Relaxed structures from a DFT study of the aqueous cleavage of the Sn-O bond of Sn(OH)3-OGa(OH)2(H2O) (a cluster model of an oxide of In, Ga, Zn or Sn, such as IGZO or ITO) by HF with H3O⁺; 3 further explicit waters, its parts already together

They can include metastable forms and fragments. Learned potentials proposed many of the starting structures.

The reactants' complex (1 F, 1 Ga, 17 H, 11 O and 1 Sn atoms, charge +1, singlet), relaxed in B3LYP-D4 in a continuum of water:
31
pbc="F F F"
O 2.96 -2.178 -0.234
Ga 1.19 -1.869 -0.521
O -0.099 -3.137 -0.07
O 0.815 -1.136 -2.199
O 0.5 -0.374 0.484
Sn -1.447 0.326 0.438
O -0.775 2.095 -0.583
O -1.151 1.123 2.29
O -1.851 -1.697 1.073
F 0.63 2.725 2.551
O 2.312 1.547 0.741
O 1.332 1.589 -1.93
O -3.386 0.79 0.416
O -1.559 -0.366 -1.635
H 3.112 -2.682 0.58
H 0.252 -3.871 0.458
H -1.973 1.47 2.676
H 1.016 -1.694 -2.966
H -0.577 2.845 0.006
H -0.143 2.053 2.449
H -2.763 -1.996 0.913
H 1.234 0.629 -2.137
H 1.866 2.105 1.414
H 0.066 1.937 -1.171
H -0.662 -0.694 -2.011
H 1.94 1.614 -1.162
H -1.2 -2.389 0.648
H -3.766 0.709 -0.474
H 3.146 1.259 1.143
H -2.209 -1.074 -1.788
H 1.192 0.343 0.606

The products' complex (1 F, 1 Ga, 17 H, 11 O and 1 Sn atoms, charge +1, singlet), relaxed in B3LYP-D4 in a continuum of water:
31
pbc="F F F"
O 1.346 1.857 -0.693
Ga 2.548 0.453 -0.505
O 1.504 -1.07 -1.054
O 4.026 0.377 -1.575
O 2.782 0.242 1.331
Sn -1.165 -0.202 1.804
O -2.195 1.247 2.72
O -0.934 1.165 0.18
O 0.682 0.422 2.663
F -1.536 -1.528 3.261
O -2.975 -0.884 0.717
O -0.09 -0.859 -3.19
O -2.313 -0.063 -1.76
O -0.209 -1.618 0.727
H -1.424 0.87 -0.635
H 0.98 -0.971 -1.898
H -1.598 -0.421 -2.34
H -0.135 -1.676 -3.713
H -2.492 0.948 3.595
H 1.667 2.691 -0.318
H 0.667 1.309 3.064
H 1.577 0.328 2.103
H -2.891 -0.721 -0.263
H -3.798 -0.448 1.001
H 0.822 -1.326 -0.328
H 0.16 -0.167 -3.824
H 0.008 1.463 -0.127
H 4.624 1.125 -1.43
H -2.942 0.387 -2.344
H -0.031 -2.416 1.249
H 3.336 -0.513 1.582

An intermediate (1 F, 1 Ga, 17 H, 11 O and 1 Sn atoms, charge +1, singlet), relaxed in B3LYP-D4 in a continuum of water:
31
pbc="F F F"
O -0.905 1.772 0.246
Ga -1.744 0.144 -0.325
O -3.006 -0.198 0.955
O -2.035 0.14 -2.132
O -0.305 -1.083 -0.129
Sn 1.624 -0.961 0.72
O 1.883 -2.797 -0.033
O 1.179 0.893 1.408
O 2.25 0.004 -1.126
F 3.491 -0.855 1.429
O -1.627 -1.221 3.066
O 0.483 0.681 -2.932
O 0.114 3.132 -1.73
O 0.843 -1.729 2.589
H -0.07 1.529 0.791
H -3.687 -0.82 0.654
H -0.505 3.698 -2.218
H -2.719 0.765 -2.418
H 2.807 -3.081 0.052
H 1.198 0.941 2.378
H 2.765 0.819 -1.001
H 1.536 0.217 -1.816
H -2.155 -0.848 2.31
H -1.728 -0.586 3.792
H -0.149 -1.518 2.77
H 0.698 0.445 -3.847
H -0.572 2.35 -0.519
H -0.467 0.424 -2.779
H 0.313 2.378 -2.332
H 0.961 -2.686 2.712
H -0.47 -1.949 -0.537

An intermediate (1 F, 1 Ga, 17 H, 11 O and 1 Sn atoms, charge +1, singlet), relaxed in B3LYP-D4 in a continuum of water:
31
pbc="F F F"
O -0.845 2.755 -0.634
Ga -1.617 1.104 -0.841
O -3.408 0.918 -0.713
O -0.78 0.336 -2.377
O -0.589 0.04 0.465
Sn 1.976 0.267 0.421
O 2.008 -1.755 0.276
O 1.439 2.374 0.466
O 1.66 0.392 -1.573
F 3.915 0.703 0.358
O -0.845 0.69 2.893
O -1.5 -2.136 -2.588
O -0.54 -2.485 -0.051
O 1.78 0.396 2.428
H 0.525 2.608 0.055
H -3.699 0.025 -0.956
H -0.85 -3.138 0.596
H 0.22 0.314 -2.162
H 2.325 -2.155 1.102
H 1.466 2.77 1.354
H 2.049 1.207 -1.931
H -1.153 -2.438 -1.715
H 0.142 0.597 2.966
H -0.827 0.261 1.453
H 2.139 -0.401 2.853
H -1.024 -2.655 -3.255
H -1.419 3.408 -0.205
H -1.063 -0.629 -2.545
H 0.451 -2.425 0.052
H -1.221 0.016 3.48
H -0.716 -0.964 0.331
